Relaxed structures: F-43m CdS(110) on Pnnm OsSb2(010)

3 cells of CdS(110) on 4 of OsSb2(010), with [001] along [100]; the film is strained by +3.8% and +1.5% in the plane and −2.5% along its normal. The learned potential PET-MAD placed the film on the substrate, for up to three pairs of terminations. DFT then relaxed up to 6 Å on each side of the interface, with the rest of the substrate held and the rest of the film rigid, and the same atoms of each slab alone.

The interface (33 Cd, 28 Os, 33 S and 56 Sb atoms), relaxed in r2SCAN+rVV10:
150
Lattice="0 5.95 0 -12.9023 0 0 0 0 57.6" pbc="T T F"
Sb -11.293 4.148 6.828
Sb -8.068 4.148 6.828
Sb -4.842 4.148 6.828
Sb -1.617 4.148 6.828
Os -9.679 5.864 8.064
Os -6.453 5.864 8.064
Os -3.227 5.864 8.064
Os -0.002 5.864 8.064
Sb -11.291 1.901 8.783
Sb -8.066 1.901 8.783
Sb -4.84 1.901 8.783
Sb -1.615 1.901 8.783
Sb -9.679 4.85 10.359
Sb -6.453 4.85 10.359
Sb -3.227 4.85 10.359
Sb -0.002 4.85 10.359
Os -11.293 2.957 11.263
Os -8.067 2.957 11.263
Os -4.841 2.957 11.263
Os -1.616 2.957 11.263
Sb -9.677 1.079 12.216
Sb -6.451 1.079 12.216
Sb -3.226 1.079 12.216
Sb 0 1.079 12.216
Sb -11.29 4.054 13.672
Sb -8.064 4.054 13.672
Sb -4.838 4.054 13.672
Sb -1.613 4.054 13.672
Os -9.677 0 14.62
Os -6.451 0 14.62
Os -3.226 0 14.62
Os 0 0 14.62
Sb -11.29 1.896 15.568
Sb -8.064 1.896 15.568
Sb -4.838 1.896 15.568
Sb -1.613 1.896 15.568
Sb -9.677 4.871 17.023
Sb -6.451 4.871 17.023
Sb -3.226 4.871 17.023
Sb 0 4.871 17.023
Os -11.29 2.975 17.971
Os -8.064 2.975 17.971
Os -4.838 2.975 17.971
Os -1.613 2.975 17.971
Sb -9.677 1.079 18.919
Sb -6.451 1.079 18.919
Sb -3.226 1.079 18.919
Sb 0 1.079 18.919
Sb -11.29 4.054 20.375
Sb -8.064 4.054 20.375
Sb -4.838 4.054 20.375
Sb -1.613 4.054 20.375
Os -9.677 0 21.323
Os -6.451 0 21.323
Os -3.226 0 21.323
Os 0 0 21.323
Sb -11.29 1.896 22.271
Sb -8.064 1.896 22.271
Sb -4.838 1.896 22.271
Sb -1.613 1.896 22.271
Sb -9.677 4.871 23.726
Sb -6.451 4.871 23.726
Sb -3.226 4.871 23.726
Sb 0 4.871 23.726
Os -11.288 2.984 24.684
Os -8.066 2.986 24.685
Os -4.847 2.977 24.663
Os -1.604 2.977 24.663
Sb -12.893 1.079 25.636
Sb -6.461 1.08 25.634
Sb -3.226 1.097 25.581
Sb -9.676 1.078 25.651
Sb -11.31 4.086 27.101
Sb -8.044 4.089 27.104
Sb -4.822 4.056 27.062
Sb -1.628 4.055 27.061
Os -3.223 0.072 27.884
Os -6.341 0.054 28.008
Os -0.111 0.054 28.013
Os -9.677 0.053 28.056
Sb -11.343 1.901 28.934
Sb -8.011 1.899 28.93
Sb -4.781 1.938 28.976
Sb -1.669 1.941 28.976
S -5.622 5.21 30.417
S -0.829 5.212 30.415
S -9.673 5.257 30.497
Cd -3.224 4.065 30.663
Cd -11.691 3.799 30.988
Cd -7.658 3.796 30.991
Cd -5.365 0.933 32.403
Cd -1.087 0.935 32.404
Cd -9.679 0.862 32.549
S -3.227 2.377 32.613
S -11.828 2.213 32.899
S -7.528 2.209 32.9
S -5.338 5.353 34.543
S -1.117 5.354 34.542
S -9.679 5.274 34.617
Cd -3.227 3.894 34.674
Cd -11.883 3.974 34.74
Cd -7.475 3.973 34.739
Cd -9.679 0.889 36.65
Cd -5.379 0.889 36.65
Cd -1.078 0.889 36.65
S -11.829 2.303 36.65
S -7.529 2.303 36.65
S -3.228 2.303 36.65
Cd -11.83 3.864 38.672
Cd -7.529 3.864 38.672
Cd -3.228 3.864 38.672
S -9.679 5.278 38.672
S -5.378 5.278 38.672
S -1.078 5.278 38.672
Cd -9.679 0.889 40.693
Cd -5.379 0.889 40.693
Cd -1.078 0.889 40.693
S -11.829 2.303 40.693
S -7.529 2.303 40.693
S -3.228 2.303 40.693
Cd -11.83 3.864 42.715
Cd -7.529 3.864 42.715
Cd -3.228 3.864 42.715
S -9.679 5.278 42.715
S -5.378 5.278 42.715
S -1.078 5.278 42.715
Cd -9.679 0.889 44.737
Cd -5.379 0.889 44.737
Cd -1.078 0.889 44.737
S -11.829 2.303 44.737
S -7.529 2.303 44.737
S -3.228 2.303 44.737
Cd -11.826 3.905 46.699
Cd -7.526 3.905 46.699
Cd -3.225 3.905 46.699
S -9.675 5.315 46.782
S -5.374 5.315 46.782
S -1.073 5.315 46.782
S -11.823 2.336 48.739
S -7.522 2.336 48.739
S -3.221 2.336 48.739
Cd -9.672 0.938 48.865
Cd -5.372 0.938 48.865
Cd -1.071 0.938 48.865
Cd -11.821 4.315 50.286
Cd -7.52 4.315 50.286
Cd -3.219 4.315 50.286
S -9.669 5.39 50.886
S -5.369 5.39 50.886
S -1.068 5.39 50.886

The strained slab of F-43m CdS(110) alone (33 Cd and 33 S atoms), relaxed in r2SCAN+rVV10:
66
Lattice="0 5.95 0 -12.9023 0 0 0 0 33.6" pbc="T T F"
S -9.673 5.38 6.609
S -5.372 5.381 6.61
S -1.071 5.381 6.61
Cd -11.825 4.308 7.208
Cd -7.523 4.308 7.208
Cd -3.222 4.307 7.209
Cd -9.676 0.932 8.63
Cd -5.375 0.932 8.629
Cd -1.075 0.932 8.629
S -11.826 2.329 8.756
S -7.525 2.329 8.756
S -3.224 2.329 8.757
S -9.678 5.31 10.711
S -5.378 5.311 10.711
S -1.077 5.311 10.711
Cd -11.83 3.901 10.793
Cd -7.529 3.901 10.793
Cd -3.228 3.901 10.793
Cd -9.682 0.883 12.755
Cd -5.382 0.883 12.755
Cd -1.081 0.883 12.755
S -11.833 2.297 12.755
S -7.532 2.297 12.755
S -3.231 2.297 12.755
Cd -11.833 3.858 14.777
Cd -7.532 3.858 14.777
Cd -3.231 3.858 14.777
S -9.682 5.272 14.777
S -5.381 5.272 14.777
S -1.081 5.272 14.777
Cd -9.682 0.883 16.799
Cd -5.382 0.883 16.799
Cd -1.081 0.883 16.799
S -11.833 2.297 16.799
S -7.532 2.297 16.799
S -3.231 2.297 16.799
Cd -11.833 3.858 18.82
Cd -7.532 3.858 18.82
Cd -3.231 3.858 18.82
S -9.682 5.272 18.82
S -5.381 5.272 18.82
S -1.081 5.272 18.82
Cd -9.682 0.883 20.842
Cd -5.382 0.883 20.842
Cd -1.081 0.883 20.842
S -11.833 2.297 20.842
S -7.532 2.297 20.842
S -3.231 2.297 20.842
Cd -11.829 3.899 22.805
Cd -7.529 3.899 22.805
Cd -3.228 3.899 22.805
S -9.678 5.31 22.888
S -5.377 5.31 22.888
S -1.077 5.31 22.888
S -11.826 2.33 24.845
S -7.525 2.33 24.845
S -3.224 2.33 24.845
Cd -9.675 0.932 24.97
Cd -5.375 0.932 24.97
Cd -1.074 0.932 24.97
Cd -11.824 4.309 26.392
Cd -7.523 4.309 26.392
Cd -3.222 4.309 26.392
S -9.672 5.384 26.991
S -5.372 5.384 26.991
S -1.071 5.384 26.991
